Relaxed structures from a DFT study of these cases:
- B in place of one Si atom in the top plane of the Si-terminated MnP-type RhSi(011) surface; axes b < a < c
- B in place of one Si atom 1.4 Å below the Si-terminated MnP-type RhSi(011) surface; axes b < a < c
- B in place of one Si atom 2.6 Å below the Si-terminated MnP-type RhSi(011) surface; axes b < a < c
- B in place of one Si atom 4.2 Å below the Si-terminated MnP-type RhSi(011) surface; axes b < a < c

They can include metastable forms, forms that only their symmetry keeps from distorting, and reference structures, such as a clean host or a free molecule. Many lattices were held, and may come from another functional. Learned potentials proposed many of the starting structures, and made any amorphous part.

A slab (1 B, 32 Rh and 31 Si atoms), relaxed in rev-vdW-DF2 with the first 20 atoms held:
64
Lattice="9.0261 0 0 -2.1576 8.7645 0 0 0 23.6" pbc="T T F"
Si 0.008 1.305 5.5
Si 6.682 4.062 5.5
Si 3.442 5.688 5.5
Si 1.09 8.444 5.5
Rh -0.078 3.615 6.226
Rh 4.418 3.594 6.226
Rh -1.174 7.976 6.226
Rh 3.356 7.998 6.226
Rh 2.271 1.739 6.491
Rh 6.801 1.761 6.491
Rh 1.209 6.143 6.491
Rh 5.705 6.121 6.491
Si 4.537 1.292 7.217
Si 2.185 4.05 7.217
Si -1.054 5.675 7.217
Si 5.619 8.432 7.217
Si 1.077 0.468 8.293
Si 7.751 3.225 8.293
Si 4.511 4.85 8.293
Si 2.159 7.607 8.293
Rh 5.503 2.731 9.051
Rh 1.018 2.769 9.059
Rh -0.096 7.116 9.051
Rh 4.453 7.154 9.053
Rh 3.347 0.872 9.273
Rh 7.896 0.925 9.278
Rh 2.304 5.308 9.276
Rh 6.778 5.262 9.273
Si 5.634 0.449 9.999
Si 3.268 3.185 9.991
Si 0.036 4.83 9.999
Si 6.701 7.575 10.008
Si -0.207 2.374 11.112
Si 5.592 4.015 11.1
Si 3.23 6.767 11.103
Si -0.013 8.389 11.107
Rh 2.066 1.937 11.806
Rh 6.554 1.915 11.83
Rh 0.958 6.298 11.816
Rh 5.499 6.327 11.82
Rh 4.412 0.051 12.014
Rh 8.948 0.087 12.035
Rh 7.837 4.439 12.021
Rh 3.353 4.476 11.994
Si 4.334 2.372 12.748
Si 1.087 3.998 12.764
Si -1.267 6.742 12.796
Si 4.525 8.379 12.795
Si 0.96 1.444 14.014
Si 6.811 3.13 14.007
Si 4.387 5.79 13.965
Si 1.218 7.5 13.965
Rh 3.254 1.102 14.506
Rh 2.133 5.253 14.548
Rh 7.694 0.942 14.578
Rh 6.729 5.429 14.594
Rh 0.066 3.486 14.811
Rh 4.437 3.529 14.775
Rh -1.046 7.925 14.811
Rh 3.421 7.893 14.819
B 2.306 3.114 14.889
Si 5.466 1.467 15.349
Si -0.044 5.808 15.345
Si 5.706 7.452 15.332

A slab (1 B, 32 Rh and 31 Si atoms), relaxed in rev-vdW-DF2 with the first 20 atoms held:
64
Lattice="9.0261 0 0 -2.1576 8.7645 0 0 0 23.6" pbc="T T F"
Si 0.008 1.305 5.5
Si 6.682 4.062 5.5
Si 3.442 5.688 5.5
Si 1.09 8.444 5.5
Rh -0.078 3.615 6.226
Rh 4.418 3.594 6.226
Rh -1.174 7.976 6.226
Rh 3.356 7.998 6.226
Rh 2.271 1.739 6.491
Rh 6.801 1.761 6.491
Rh 1.209 6.143 6.491
Rh 5.705 6.121 6.491
Si 4.537 1.292 7.217
Si 2.185 4.05 7.217
Si -1.054 5.675 7.217
Si 5.619 8.432 7.217
Si 1.077 0.468 8.293
Si 7.751 3.225 8.293
Si 4.511 4.85 8.293
Si 2.159 7.607 8.293
Rh 4.457 7.154 9.05
Rh 5.497 2.735 9.051
Rh 1.018 2.77 9.058
Rh -0.092 7.116 9.06
Rh 3.346 0.873 9.265
Rh 7.9 0.928 9.278
Rh 2.305 5.309 9.271
Rh 6.778 5.262 9.277
Si 5.634 0.451 9.989
Si 3.256 3.182 10
Si 0.037 4.826 9.992
Si 6.7 7.58 10.004
Si -0.194 2.38 11.131
Si 5.58 4.028 11.095
Si 3.223 6.778 11.094
Si -0.006 8.417 11.11
Rh 6.549 1.927 11.797
Rh 2.09 1.972 11.798
Rh 0.953 6.297 11.798
Rh 5.488 6.339 11.81
Rh 4.409 0.061 12.008
Rh 8.956 0.108 11.986
Rh 7.835 4.446 12.014
Rh 3.351 4.495 12.002
Si 4.308 2.376 12.742
Si 1.086 3.982 12.752
Si -1.277 6.774 12.751
Si 4.548 8.416 12.764
Si 6.742 3.148 13.945
Si 4.331 5.825 13.942
Si 1.152 7.536 13.93
Rh 3.152 1.086 14.459
B 0.853 1.429 14.469
Rh 2.057 5.348 14.523
Rh 6.681 5.484 14.516
Rh 7.737 0.997 14.551
Rh -0.054 3.5 14.748
Rh -1.115 8.043 14.735
Rh 4.465 3.562 14.768
Rh 3.389 7.947 14.762
Si 2.171 3.045 15.205
Si 5.434 1.467 15.262
Si -0.143 5.859 15.271
Si 5.668 7.499 15.282

A slab (1 B, 32 Rh and 31 Si atoms), relaxed in rev-vdW-DF2 with the first 20 atoms held:
64
Lattice="9.0261 0 0 -2.1576 8.7645 0 0 0 23.6" pbc="T T F"
Si 0.008 1.305 5.5
Si 6.682 4.062 5.5
Si 3.442 5.688 5.5
Si 1.09 8.444 5.5
Rh -0.078 3.615 6.226
Rh 4.418 3.594 6.226
Rh -1.174 7.976 6.226
Rh 3.356 7.998 6.226
Rh 2.271 1.739 6.491
Rh 6.801 1.761 6.491
Rh 1.209 6.143 6.491
Rh 5.705 6.121 6.491
Si 4.537 1.292 7.217
Si 2.185 4.05 7.217
Si -1.054 5.675 7.217
Si 5.619 8.432 7.217
Si 1.077 0.468 8.293
Si 7.751 3.225 8.293
Si 4.511 4.85 8.293
Si 2.159 7.607 8.293
Rh -0.093 7.114 9.048
Rh 5.5 2.729 9.063
Rh 1.023 2.767 9.071
Rh 4.45 7.156 9.054
Rh 3.338 0.879 9.27
Rh 7.897 0.928 9.261
Rh 2.311 5.301 9.294
Rh 6.772 5.259 9.274
Si 5.636 0.456 9.985
Si 3.279 3.183 10.017
Si 0.038 4.828 9.976
Si 6.698 7.576 9.985
Si -0.222 2.386 11.107
Si 5.543 4.004 11.138
Si 3.204 6.78 11.102
Si -0.02 8.425 11.088
Rh 6.52 1.945 11.803
Rh 2.088 1.966 11.836
Rh 0.939 6.325 11.787
Rh 5.481 6.349 11.79
Rh 4.381 0.133 11.982
Rh 8.933 0.107 12.004
Rh 3.349 4.483 12.017
Rh 7.83 4.464 11.987
B 4.214 2.239 12.713
Si 1.067 4.015 12.774
Si -1.287 6.767 12.759
Si 4.491 8.411 12.751
Si 0.892 1.439 13.945
Si 6.826 3.155 13.908
Si 4.339 5.853 13.914
Si 1.173 7.525 13.913
Rh 3.243 1.096 14.37
Rh 4.495 3.527 14.429
Rh 7.677 0.95 14.532
Rh 2.084 5.346 14.541
Rh 6.684 5.464 14.516
Rh -0.02 3.537 14.828
Rh -1.085 7.947 14.785
Rh 3.386 7.924 14.789
Si 5.452 1.495 15.156
Si 2.288 3.083 15.253
Si -0.107 5.858 15.318
Si 5.665 7.475 15.319

A slab (1 B, 32 Rh and 31 Si atoms), relaxed in rev-vdW-DF2 with the first 20 atoms held:
64
Lattice="9.0261 0 0 -2.1576 8.7645 0 0 0 23.6" pbc="T T F"
Si 0.008 1.305 5.5
Si 6.682 4.062 5.5
Si 3.442 5.688 5.5
Si 1.09 8.444 5.5
Rh -0.078 3.615 6.226
Rh 4.418 3.594 6.226
Rh -1.174 7.976 6.226
Rh 3.356 7.998 6.226
Rh 2.271 1.739 6.491
Rh 6.801 1.761 6.491
Rh 1.209 6.143 6.491
Rh 5.705 6.121 6.491
Si 4.537 1.292 7.217
Si 2.185 4.05 7.217
Si -1.054 5.675 7.217
Si 5.619 8.432 7.217
Si 1.077 0.468 8.293
Si 7.751 3.225 8.293
Si 4.511 4.85 8.293
Si 2.159 7.607 8.293
Rh -0.098 7.113 9.04
Rh 4.452 7.153 9.032
Rh 1.035 2.773 9.052
Rh 5.502 2.76 9.122
Rh 3.344 0.883 9.264
Rh 7.89 0.937 9.257
Rh 6.766 5.23 9.297
Rh 2.306 5.316 9.269
Si 5.632 0.454 9.962
Si 3.314 3.208 9.995
Si 0.044 4.83 9.961
Si 6.685 7.554 9.97
Si -0.245 2.402 11.073
B 5.621 4.07 11.055
Si 3.213 6.768 11.08
Si -0.033 8.419 11.072
Rh 6.479 1.994 11.72
Rh 5.484 6.254 11.735
Rh 2.028 1.964 11.778
Rh 0.921 6.316 11.769
Rh 7.756 4.455 11.918
Rh 4.387 0.076 11.969
Rh 8.905 0.099 11.965
Rh 3.332 4.481 11.967
Si 4.327 2.433 12.675
Si 1.046 4.035 12.717
Si -1.318 6.75 12.722
Si 4.504 8.401 12.698
Si 0.883 1.459 13.908
Si 6.741 3.17 13.872
Si 4.323 5.837 13.879
Si 1.143 7.552 13.905
Rh 7.646 0.981 14.475
Rh 3.23 1.11 14.46
Rh 2.052 5.368 14.498
Rh 6.663 5.476 14.495
Rh -0.066 3.559 14.742
Rh 4.475 3.595 14.723
Rh 3.374 7.939 14.72
Rh -1.12 7.968 14.737
Si 5.453 1.495 15.246
Si 2.212 3.109 15.261
Si -0.14 5.875 15.284
Si 5.638 7.49 15.265
